Relaxed structures: P-3m1 Ta2C(0001) on Pbcn CaNb2O6(010)

10 cells of Ta2C(0001) on 1 of CaNb2O6(010), with [1-100] along [001]; the film is strained by −3.1% and −3.4% in the plane and +2.4% along its normal. The learned potential PET-MAD placed the film on the substrate, for up to three pairs of terminations. DFT then relaxed up to 6 Å on each side of the interface, with the rest of the substrate held and the rest of the film rigid, and the same atoms of each slab alone.

The interface (30 C, 14 Ca, 28 Nb, 84 O and 60 Ta atoms), relaxed in r2SCAN+rVV10:
216
Lattice="5.2063 0 0 0 14.9812 0 0 0 48" pbc="T T F"
O 0.32 1.59 7.181
O 2.274 13.392 7.183
O 4.796 6.008 7.427
O 3.007 8.973 7.423
O 2.954 3.638 7.621
O 4.852 11.348 7.62
Nb 1.454 2.492 8.206
Ca 1.3 7.485 8.191
Nb 1.143 12.488 8.211
Ca 3.902 14.978 8.385
Nb 4.035 4.93 8.608
Nb 3.771 10.048 8.605
O 0.427 3.802 9.125
O 2.174 11.177 9.125
O 2.224 1.213 9.219
O 0.377 13.768 9.224
O 2.556 5.975 9.274
O 0.049 9.008 9.267
O 5.184 6.03 10.118
O 2.627 8.95 10.116
O 4.765 1.37 10.246
O 3.041 13.609 10.243
O 3.139 3.835 10.518
O 4.67 11.148 10.518
Nb 1.456 5.067 10.826
Nb 1.146 9.915 10.823
Ca 1.302 -0.001 11.028
Ca 3.904 7.488 11.344
Nb 4.148 2.488 11.5
Nb 3.663 12.495 11.499
O 0.608 3.67 11.858
O 1.998 11.311 11.855
O 2.091 6.205 12.042
O 0.514 8.775 12.039
O 2.679 1.481 12.209
O 5.131 13.501 12.21
O 0.059 1.481 12.986
O 2.544 13.5 12.986
O 4.716 6.162 13.137
O 3.093 8.819 13.137
O 3.25 3.636 13.387
O 4.56 11.345 13.387
Nb 1.562 2.472 13.67
Nb 1.041 12.509 13.67
Ca 1.302 7.491 13.883
Ca 3.905 0 14.177
Nb 4.165 5.018 14.39
Nb 3.644 9.963 14.39
O 0.647 3.854 14.673
O 1.956 11.127 14.673
O 2.113 1.329 14.923
O 0.49 13.652 14.923
O 2.663 6.01 15.075
O 5.147 8.972 15.075
O 0.059 6.01 15.854
O 2.544 8.972 15.854
O 4.716 1.329 16.006
O 3.093 13.652 16.006
O 3.25 3.854 16.255
O 4.56 11.127 16.255
Nb 1.562 5.018 16.538
Nb 1.041 9.963 16.538
Ca 1.302 0 16.752
Ca 3.905 7.491 17.045
Nb 4.165 2.472 17.258
Nb 3.644 12.509 17.258
O 0.647 3.636 17.541
O 1.956 11.345 17.541
O 2.113 6.162 17.791
O 0.49 8.819 17.791
O 2.663 1.481 17.943
O 5.147 13.5 17.943
O 0.059 1.481 18.722
O 2.544 13.5 18.722
O 4.716 6.162 18.874
O 3.093 8.819 18.874
O 3.25 3.636 19.123
O 4.56 11.345 19.123
Nb 1.562 2.472 19.407
Nb 1.041 12.509 19.407
Ca 1.302 7.491 19.62
Ca 3.905 0 19.913
Nb 4.165 5.018 20.126
Nb 3.644 9.963 20.126
O 0.647 3.854 20.41
O 1.956 11.127 20.41
O 2.113 1.329 20.659
O 0.49 13.652 20.659
O 2.663 6.01 20.811
O 5.147 8.972 20.811
O 0.112 6.005 21.592
O 2.551 8.989 21.595
O 4.708 1.302 21.669
O 3.199 3.81 21.895
O 3.129 13.706 21.86
O 4.598 11.198 21.965
Nb 1.057 10.043 22.248
Nb 1.56 4.942 22.289
Ca 1.232 14.965 22.497
Ca 3.941 7.485 22.718
Nb 4.059 2.384 22.93
Nb 3.691 12.526 23.077
O 0.532 3.647 23.247
O 2.057 11.303 23.279
O 0.488 8.887 23.496
O 2.629 1.378 23.624
O 2.292 5.995 23.595
O 5.129 13.569 23.896
O 0.005 1.48 24.361
O 4.836 6.145 24.519
O 2.893 3.633 24.615
O 2.529 13.366 24.605
O 3.295 8.52 24.743
O 4.734 11.33 24.744
Ca 1.329 7.475 25.022
Nb 1.376 2.571 25.213
Ca 3.85 0.014 25.289
Nb 1.039 12.458 25.416
Nb 3.827 5.065 25.547
Nb 3.66 10.041 25.652
O 5.106 3.679 25.958
O 1.93 10.778 25.959
O 2.199 1.181 26.179
O 0.336 13.957 26.736
O 2.845 6.442 26.753
O 0.348 7.922 26.937
Ta 4.759 3.456 28.033
Ta 2.104 1.91 28.116
Ta 2.047 10.939 28.09
Ta 2.1 4.938 28.173
Ta 4.635 6.478 28.182
Ta 2.03 7.918 28.206
Ta 4.649 9.399 28.187
Ta 4.655 12.438 28.155
Ta 2.044 13.917 28.158
Ta 4.724 0.381 28.265
C 2.957 0.421 29.443
C 0.369 1.934 29.427
C 2.981 3.428 29.389
C 0.338 4.923 29.407
C 0.322 10.931 29.424
C 2.913 12.416 29.426
C 2.925 6.42 29.492
C 0.338 7.91 29.539
C 2.916 9.426 29.465
C 0.341 13.901 29.505
Ta 1.227 0.447 30.74
Ta 3.825 1.94 30.692
Ta 1.222 3.421 30.692
Ta 3.836 4.903 30.707
Ta 1.194 9.444 30.74
Ta 3.793 10.923 30.709
Ta 1.201 12.41 30.726
Ta 1.204 6.397 30.765
Ta 3.788 7.926 30.77
Ta 3.797 13.914 30.755
Ta 4.676 0.435 33.185
Ta 2.072 1.934 33.185
Ta 4.676 3.432 33.185
Ta 2.072 4.93 33.185
Ta 4.676 6.428 33.185
Ta 2.072 7.926 33.185
Ta 4.676 9.424 33.185
Ta 2.072 10.922 33.185
Ta 4.676 12.42 33.185
Ta 2.072 13.919 33.185
C 2.941 0.437 34.477
C 0.338 1.935 34.477
C 2.941 3.433 34.477
C 0.338 4.931 34.477
C 2.941 6.429 34.477
C 0.338 7.927 34.477
C 2.941 9.425 34.477
C 0.338 10.924 34.477
C 2.941 12.422 34.477
C 0.338 13.92 34.477
Ta 1.207 0.437 35.769
Ta 3.811 1.935 35.769
Ta 1.207 3.433 35.769
Ta 3.811 4.931 35.769
Ta 1.207 6.429 35.769
Ta 3.811 7.928 35.769
Ta 1.207 9.426 35.769
Ta 3.811 10.924 35.769
Ta 1.207 12.422 35.769
Ta 3.811 13.92 35.769
Ta 4.68 0.437 38.221
Ta 2.077 1.935 38.221
Ta 4.68 3.433 38.221
Ta 2.077 4.931 38.221
Ta 4.68 6.429 38.221
Ta 2.077 7.927 38.221
Ta 4.68 9.426 38.221
Ta 2.077 10.924 38.221
Ta 4.68 12.422 38.221
Ta 2.077 13.92 38.221
C 2.946 0.438 39.523
C 0.343 1.936 39.523
C 2.946 3.434 39.523
C 0.343 4.932 39.523
C 2.946 6.43 39.523
C 0.343 7.928 39.523
C 2.946 9.426 39.523
C 0.343 10.924 39.523
C 2.946 12.423 39.523
C 0.343 13.921 39.523
Ta 1.211 0.439 40.826
Ta 3.814 1.937 40.826
Ta 1.211 3.435 40.826
Ta 3.814 4.933 40.826
Ta 1.211 6.432 40.826
Ta 3.814 7.93 40.826
Ta 1.211 9.428 40.826
Ta 3.814 10.926 40.826
Ta 1.211 12.424 40.826
Ta 3.814 13.922 40.826

The strained slab of P-3m1 Ta2C(0001) alone (30 C and 60 Ta atoms), relaxed in r2SCAN+rVV10:
90
Lattice="5.2063 0 0 0 14.9812 0 0 0 25.92" pbc="T T F"
Ta 4.713 0.415 6.663
Ta 2.11 1.913 6.663
Ta 4.713 3.412 6.663
Ta 2.11 4.91 6.663
Ta 4.713 6.408 6.663
Ta 2.11 7.906 6.663
Ta 4.713 9.404 6.663
Ta 2.11 10.902 6.663
Ta 4.713 12.4 6.663
Ta 2.11 13.898 6.663
C 2.982 0.415 7.925
C 0.379 1.913 7.925
C 2.982 3.412 7.925
C 0.379 4.91 7.925
C 2.982 6.408 7.925
C 0.379 7.906 7.925
C 2.982 9.404 7.925
C 0.379 10.902 7.925
C 2.982 12.4 7.925
C 0.379 13.898 7.925
Ta 1.251 0.415 9.196
Ta 3.854 1.913 9.196
Ta 1.251 3.411 9.196
Ta 3.854 4.909 9.196
Ta 1.251 6.408 9.196
Ta 3.854 7.906 9.196
Ta 1.251 9.404 9.196
Ta 3.854 10.902 9.196
Ta 1.251 12.4 9.196
Ta 3.854 13.898 9.196
Ta 4.718 0.416 11.668
Ta 2.114 1.914 11.668
Ta 4.718 3.412 11.668
Ta 2.114 4.91 11.668
Ta 4.718 6.409 11.668
Ta 2.114 7.907 11.668
Ta 4.718 9.405 11.668
Ta 2.114 10.903 11.668
Ta 4.718 12.401 11.668
Ta 2.114 13.899 11.668
C 2.983 0.417 12.96
C 0.38 1.915 12.96
C 2.983 3.413 12.96
C 0.38 4.912 12.96
C 2.983 6.41 12.96
C 0.38 7.908 12.96
C 2.983 9.406 12.96
C 0.38 10.904 12.96
C 2.983 12.402 12.96
C 0.38 13.9 12.96
Ta 1.249 0.417 14.252
Ta 3.852 1.916 14.252
Ta 1.249 3.414 14.252
Ta 3.852 4.912 14.252
Ta 1.249 6.41 14.252
Ta 3.852 7.908 14.252
Ta 1.249 9.406 14.252
Ta 3.852 10.904 14.252
Ta 1.249 12.402 14.252
Ta 3.852 13.9 14.252
Ta 4.722 0.417 16.704
Ta 2.119 1.916 16.704
Ta 4.722 3.414 16.704
Ta 2.119 4.912 16.704
Ta 4.722 6.41 16.704
Ta 2.119 7.908 16.704
Ta 4.722 9.406 16.704
Ta 2.119 10.904 16.704
Ta 4.722 12.402 16.704
Ta 2.119 13.9 16.704
C 2.988 0.418 18.006
C 0.385 1.916 18.006
C 2.988 3.414 18.006
C 0.385 4.913 18.006
C 2.988 6.411 18.006
C 0.385 7.909 18.006
C 2.988 9.407 18.006
C 0.385 10.905 18.006
C 2.988 12.403 18.006
C 0.385 13.901 18.006
Ta 1.253 0.42 19.309
Ta 3.856 1.918 19.309
Ta 1.253 3.416 19.309
Ta 3.856 4.914 19.309
Ta 1.253 6.412 19.309
Ta 3.856 7.91 19.309
Ta 1.253 9.409 19.309
Ta 3.856 10.907 19.309
Ta 1.253 12.405 19.309
Ta 3.856 13.903 19.309
